Relaxed structures: P212121 ZnO2H2(001) on F-43m CdTe(110)

4 cells of ZnO2H2(001) on 3 of CdTe(110), with [100] along [1-10]; the film is strained by −3.1% and −3.2% in the plane and +4.2% along its normal. The learned potential PET-MAD placed the film on the substrate, for up to three pairs of terminations. DFT then relaxed up to 6 Å on each side of the interface, with the rest of the substrate held and the rest of the film rigid, and the same atoms of each slab alone.

The interface (30 Cd, 80 H, 80 O, 30 Te and 40 Zn atoms), relaxed in r2SCAN+rVV10:
260
Lattice="4.6152 0 0 0 19.5807 0 0 0 57.6" pbc="T T F"
Te 4.613 5.041 6.885
Te 4.613 11.568 6.885
Te 4.613 18.095 6.885
Cd 2.304 3.733 7.691
Cd 2.304 10.26 7.691
Cd 2.304 16.787 7.691
Cd 4.614 6.459 9.305
Cd 4.614 12.986 9.305
Cd 4.614 19.512 9.305
Te 2.305 1.579 9.433
Te 2.305 8.105 9.433
Te 2.305 14.632 9.433
Cd 2.308 3.264 11.695
Te 0 4.895 11.695
Cd 2.308 9.79 11.695
Te 0 11.422 11.695
Cd 2.308 16.317 11.695
Te 0 17.949 11.695
Cd 0 0 14.003
Te 2.308 1.632 14.003
Cd 0 6.527 14.003
Te 2.308 8.159 14.003
Cd 0 13.054 14.003
Te 2.308 14.686 14.003
Cd 2.308 3.264 16.31
Te 0 4.895 16.31
Cd 2.308 9.79 16.31
Te 0 11.422 16.31
Cd 2.308 16.317 16.31
Te 0 17.949 16.31
Cd 0 0 18.618
Te 2.308 1.632 18.618
Cd 0 6.527 18.618
Te 2.308 8.159 18.618
Cd 0 13.054 18.618
Te 2.308 14.686 18.618
Cd 2.308 3.264 20.926
Te 0 4.895 20.926
Cd 2.308 9.79 20.926
Te 0 11.422 20.926
Cd 2.308 16.317 20.926
Te 0 17.949 20.926
Cd 0 0 23.233
Te 2.308 1.632 23.233
Cd 0 6.527 23.233
Te 2.308 8.159 23.233
Cd 0 13.054 23.233
Te 2.308 14.686 23.233
Te 4.581 17.898 25.444
Cd 2.279 3.297 25.534
Cd 2.36 9.829 25.503
Te 0.064 11.448 25.53
Cd 2.256 16.329 25.487
Te 4.589 4.931 25.625
Cd 0.161 13.291 27.605
Cd 0.019 19.538 27.651
Te 2.554 8.355 27.838
Te 2.5 14.893 27.868
Cd 0.259 6.735 28.048
Te 2.38 1.557 28.073
H 0.705 4.017 28.305
O 0.733 4.703 28.982
O 0.352 18.322 29.533
O 0.328 12.958 29.826
H 4.193 18.353 30.134
O 0.346 7.742 30.155
Zn 1.68 19.53 30.231
Zn 1.697 9.133 30.255
H 4.118 13.093 30.34
Zn 1.579 14.369 30.31
Zn 1.942 4.407 30.353
H 0.85 16.732 30.415
H 0.92 11.555 30.473
H 4.161 7.997 30.671
H 0.495 2.094 30.82
H 0.93 6.593 30.886
O 1.291 10.85 31.064
O 1.092 16.071 31.099
O 1.014 1.443 31.314
O 3.206 3.533 31.441
O 2.843 18.516 31.405
O 1.379 5.873 31.453
O 2.827 13.502 31.521
O 2.923 8.502 31.657
H 3.501 4.248 32.065
H 3.197 14.182 32.13
H 3.217 19.15 32.07
H 3.263 9.237 32.216
H 4.596 10.727 32.227
H 4.477 15.806 32.206
H 4.48 1.004 32.346
H 0.094 5.696 32.375
Zn 2.366 11.817 32.401
Zn 2.325 16.903 32.395
Zn 2.389 2.172 32.551
Zn 2.525 6.896 32.63
O 3.881 10.688 32.906
O 3.777 15.675 32.892
O 3.752 0.834 32.999
O 3.934 5.599 32.999
O 1.561 12.109 34.173
O 1.52 17.035 34.178
O 1.523 2.344 34.263
O 1.59 7.239 34.306
Zn 0.036 15.81 34.645
Zn 0.051 1.119 34.694
Zn 0.111 6.039 34.712
Zn 0.074 10.921 34.667
H 2.274 11.999 34.85
H 2.237 16.904 34.843
H 2.235 2.221 34.946
H 0.957 3.727 34.958
H 2.279 7.126 35.013
H 0.986 8.615 34.974
H 0.967 13.52 34.961
H 0.952 18.413 34.953
O 0.638 4.421 35.586
O 0.638 9.317 35.586
O 0.638 14.212 35.586
O 0.638 19.107 35.586
O 3.529 1.979 36.011
O 3.529 6.874 36.011
O 3.529 11.769 36.011
O 3.529 16.664 36.011
H 3.179 1.299 36.64
H 1.882 4.659 36.632
H 3.179 6.194 36.64
H 1.882 9.554 36.632
H 3.179 11.089 36.64
H 1.882 14.45 36.632
H 3.179 15.984 36.64
H 1.882 19.345 36.632
Zn 4.08 3.584 36.919
Zn 4.08 8.48 36.919
Zn 4.08 13.375 36.919
Zn 4.08 18.27 36.919
O 2.594 4.793 37.319
O 2.594 9.688 37.319
O 2.594 14.583 37.319
O 2.594 19.478 37.319
O 0.285 3.428 38.676
O 0.285 8.323 38.676
O 0.285 13.218 38.676
O 0.285 18.113 38.676
Zn 1.777 4.629 39.076
Zn 1.777 9.524 39.076
Zn 1.777 14.419 39.076
Zn 1.777 19.314 39.076
H 0.874 2.023 39.351
H 4.19 3.558 39.363
H 0.874 6.918 39.351
H 4.19 8.454 39.363
H 0.874 11.813 39.351
H 4.19 13.349 39.363
H 0.874 16.708 39.351
H 4.19 18.244 39.363
O 1.227 1.345 39.98
O 1.227 6.24 39.98
O 1.227 11.135 39.98
O 1.227 16.03 39.98
O 2.953 3.795 40.41
O 2.953 8.69 40.41
O 2.953 13.586 40.41
O 2.953 18.481 40.41
H 4.588 1.109 41.035
H 3.304 4.473 41.039
H 4.588 6.004 41.035
H 3.304 9.369 41.039
H 4.588 10.899 41.035
H 3.304 14.264 41.039
H 4.588 15.794 41.035
H 3.304 19.159 41.039
Zn 2.393 2.187 41.316
Zn 2.393 7.083 41.316
Zn 2.393 11.978 41.316
Zn 2.393 16.873 41.316
O 3.877 0.978 41.721
O 3.877 5.873 41.721
O 3.877 10.768 41.721
O 3.877 15.664 41.721
O 1.574 2.344 43.072
O 1.574 7.239 43.072
O 1.574 12.134 43.072
O 1.574 17.029 43.072
Zn 0.087 1.138 43.474
Zn 0.087 6.033 43.474
Zn 0.087 10.929 43.474
Zn 0.087 15.824 43.474
H 0.99 3.744 43.75
H 0.99 8.639 43.75
H 0.99 13.534 43.75
H 0.99 18.429 43.75
H 2.285 2.212 43.76
H 2.285 7.107 43.76
H 2.285 12.002 43.76
H 2.285 16.897 43.76
O 0.638 4.421 44.379
O 0.638 9.317 44.379
O 0.638 14.212 44.379
O 0.638 19.107 44.379
O 3.529 1.979 44.804
O 3.529 6.874 44.804
O 3.529 11.769 44.804
O 3.529 16.664 44.804
H 3.185 1.274 45.415
H 1.882 4.659 45.426
H 3.185 6.17 45.415
H 1.882 9.554 45.426
H 3.185 11.065 45.415
H 1.882 14.45 45.426
H 3.185 15.96 45.415
H 1.882 19.345 45.426
Zn 4.082 3.585 45.71
Zn 4.082 8.48 45.71
Zn 4.082 13.375 45.71
Zn 4.082 18.27 45.71
O 2.592 4.796 46.112
O 2.592 9.691 46.112
O 2.592 14.587 46.112
O 2.592 19.482 46.112
O 0.299 3.41 47.456
O 0.299 8.305 47.456
O 0.299 13.2 47.456
O 0.299 18.095 47.456
Zn 1.763 4.627 47.87
Zn 1.763 9.522 47.87
Zn 1.763 14.418 47.87
Zn 1.763 19.313 47.87
H 4.21 3.598 48.131
H 4.21 8.493 48.131
H 4.21 13.388 48.131
H 4.21 18.283 48.131
H 0.89 2.024 48.245
H 0.89 6.919 48.245
H 0.89 11.814 48.245
H 0.89 16.709 48.245
O 1.273 1.332 48.834
O 1.273 6.227 48.834
O 1.273 11.122 48.834
O 1.273 16.017 48.834
O 2.976 3.815 49.187
O 2.976 8.71 49.187
O 2.976 13.605 49.187
O 2.976 18.5 49.187
Zn 2.782 2.064 49.791
Zn 2.782 6.959 49.791
Zn 2.782 11.854 49.791
Zn 2.782 16.75 49.791
H 3.296 4.513 49.884
H 3.296 9.408 49.884
H 3.296 14.303 49.884
H 3.296 19.198 49.884
H 0.005 0.88 50.476
H 0.005 5.775 50.476
H 0.005 10.671 50.476
H 0.005 15.566 50.476
O 3.692 0.772 50.724
O 3.692 5.667 50.724
O 3.692 10.562 50.724
O 3.692 15.457 50.724

The strained slab of P212121 ZnO2H2(001) alone (80 H, 80 O and 40 Zn atoms), relaxed in r2SCAN+rVV10:
200
Lattice="4.6152 0 0 0 19.5807 0 0 0 34.56" pbc="T T F"
O 0.481 3.131 6.721
O 0.484 8.023 6.722
O 0.488 12.921 6.719
O 0.478 17.822 6.714
H 4.154 3.259 6.895
H 4.157 8.151 6.897
H 4.161 13.047 6.894
H 4.152 17.95 6.888
H 0.866 1.97 7.586
H 0.864 6.864 7.589
H 0.86 11.758 7.594
H 0.868 16.654 7.59
Zn 1.358 4.429 7.672
Zn 1.358 9.322 7.675
Zn 1.363 14.218 7.673
Zn 1.357 19.116 7.669
O 1.197 1.285 8.277
O 1.196 6.178 8.279
O 1.196 11.072 8.283
O 1.199 15.966 8.281
O 2.88 3.725 8.63
O 2.879 8.617 8.631
O 2.883 13.513 8.631
O 2.877 18.407 8.626
H 3.257 4.419 9.221
H 3.255 9.311 9.223
H 3.26 14.207 9.222
H 3.252 19.102 9.217
H 4.568 1.073 9.364
H 4.567 5.964 9.366
H 4.57 10.861 9.363
H 4.567 15.756 9.364
Zn 2.404 2.119 9.584
Zn 2.403 7.012 9.586
Zn 2.405 11.908 9.586
Zn 2.404 16.804 9.586
O 3.858 0.901 10.034
O 3.856 5.793 10.034
O 3.861 10.69 10.034
O 3.857 15.584 10.034
O 1.554 2.334 11.332
O 1.556 7.226 11.336
O 1.556 12.122 11.334
O 1.553 17.018 11.333
Zn 0.077 1.124 11.78
Zn 0.076 6.019 11.78
Zn 0.077 10.914 11.781
Zn 0.076 15.809 11.78
H 2.263 2.213 12.015
H 2.264 7.106 12.018
H 2.265 12.001 12.016
H 2.262 16.897 12.016
H 0.973 3.715 12.063
H 0.973 8.612 12.062
H 0.973 13.506 12.063
H 0.974 18.402 12.062
O 0.639 4.413 12.683
O 0.639 9.308 12.683
O 0.639 14.203 12.683
O 0.639 19.098 12.683
O 3.53 1.97 13.108
O 3.53 6.865 13.108
O 3.53 11.76 13.108
O 3.53 16.655 13.108
H 3.179 1.29 13.737
H 1.883 4.65 13.73
H 3.179 6.185 13.737
H 1.883 9.546 13.73
H 3.179 11.08 13.737
H 1.883 14.441 13.73
H 3.179 15.975 13.737
H 1.883 19.336 13.73
Zn 4.08 3.576 14.016
Zn 4.08 8.471 14.016
Zn 4.08 13.366 14.016
Zn 4.08 18.261 14.016
O 2.595 4.784 14.416
O 2.595 9.679 14.416
O 2.595 14.574 14.416
O 2.595 19.469 14.416
O 0.286 3.419 15.773
O 0.286 8.314 15.773
O 0.286 13.21 15.773
O 0.286 18.105 15.773
Zn 1.778 4.62 16.173
Zn 1.778 9.515 16.173
Zn 1.778 14.41 16.173
Zn 1.778 19.305 16.173
H 0.875 2.014 16.449
H 0.875 6.909 16.449
H 0.875 11.804 16.449
H 0.875 16.7 16.449
H 4.191 3.55 16.461
H 4.191 8.445 16.461
H 4.191 13.34 16.461
H 4.191 18.235 16.461
O 1.228 1.336 17.077
O 1.228 6.231 17.077
O 1.228 11.126 17.077
O 1.228 16.021 17.077
O 2.954 3.786 17.507
O 2.954 8.682 17.507
O 2.954 13.577 17.507
O 2.954 18.472 17.507
H 4.589 1.1 18.132
H 3.305 4.465 18.136
H 4.589 5.995 18.132
H 3.305 9.36 18.136
H 4.589 10.89 18.132
H 3.305 14.255 18.136
H 4.589 15.786 18.132
H 3.305 19.15 18.136
Zn 2.394 2.179 18.414
Zn 2.394 7.074 18.414
Zn 2.394 11.969 18.414
Zn 2.394 16.864 18.414
O 3.878 0.969 18.819
O 3.878 5.864 18.819
O 3.878 10.759 18.819
O 3.878 15.655 18.819
O 1.575 2.335 20.17
O 1.575 7.23 20.17
O 1.575 12.125 20.17
O 1.575 17.021 20.17
Zn 0.088 1.129 20.571
Zn 0.088 6.025 20.571
Zn 0.088 10.92 20.571
Zn 0.088 15.815 20.571
H 0.991 3.735 20.847
H 0.991 8.63 20.847
H 0.991 13.525 20.847
H 0.991 18.42 20.847
H 2.286 2.203 20.857
H 2.286 7.098 20.857
H 2.286 11.993 20.857
H 2.286 16.888 20.857
O 0.639 4.413 21.477
O 0.639 9.308 21.477
O 0.639 14.203 21.477
O 0.639 19.098 21.477
O 3.53 1.97 21.902
O 3.53 6.865 21.902
O 3.53 11.76 21.902
O 3.53 16.655 21.902
H 3.186 1.266 22.512
H 1.883 4.65 22.523
H 3.186 6.161 22.512
H 1.883 9.546 22.523
H 3.186 11.056 22.512
H 1.883 14.441 22.523
H 3.186 15.951 22.512
H 1.883 19.336 22.523
Zn 4.083 3.576 22.807
Zn 4.083 8.471 22.807
Zn 4.083 13.366 22.807
Zn 4.083 18.261 22.807
O 2.593 4.787 23.209
O 2.593 9.683 23.209
O 2.593 14.578 23.209
O 2.593 19.473 23.209
O 0.3 3.401 24.553
O 0.3 8.296 24.553
O 0.3 13.191 24.553
O 0.3 18.086 24.553
Zn 1.764 4.619 24.967
Zn 1.764 9.514 24.967
Zn 1.764 14.409 24.967
Zn 1.764 19.304 24.967
H 4.211 3.589 25.228
H 4.211 8.484 25.228
H 4.211 13.379 25.228
H 4.211 18.274 25.228
H 0.89 2.015 25.342
H 0.89 6.91 25.342
H 0.89 11.806 25.342
H 0.89 16.701 25.342
O 1.274 1.323 25.932
O 1.274 6.218 25.932
O 1.274 11.114 25.932
O 1.274 16.009 25.932
O 2.977 3.806 26.285
O 2.977 8.701 26.285
O 2.977 13.596 26.285
O 2.977 18.491 26.285
Zn 2.783 2.055 26.889
Zn 2.783 6.951 26.889
Zn 2.783 11.846 26.889
Zn 2.783 16.741 26.889
H 3.296 4.504 26.981
H 3.296 9.399 26.981
H 3.296 14.294 26.981
H 3.296 19.189 26.981
H 0.006 0.871 27.573
H 0.006 5.767 27.573
H 0.006 10.662 27.573
H 0.006 15.557 27.573
O 3.693 0.763 27.822
O 3.693 5.658 27.822
O 3.693 10.553 27.822
O 3.693 15.449 27.822
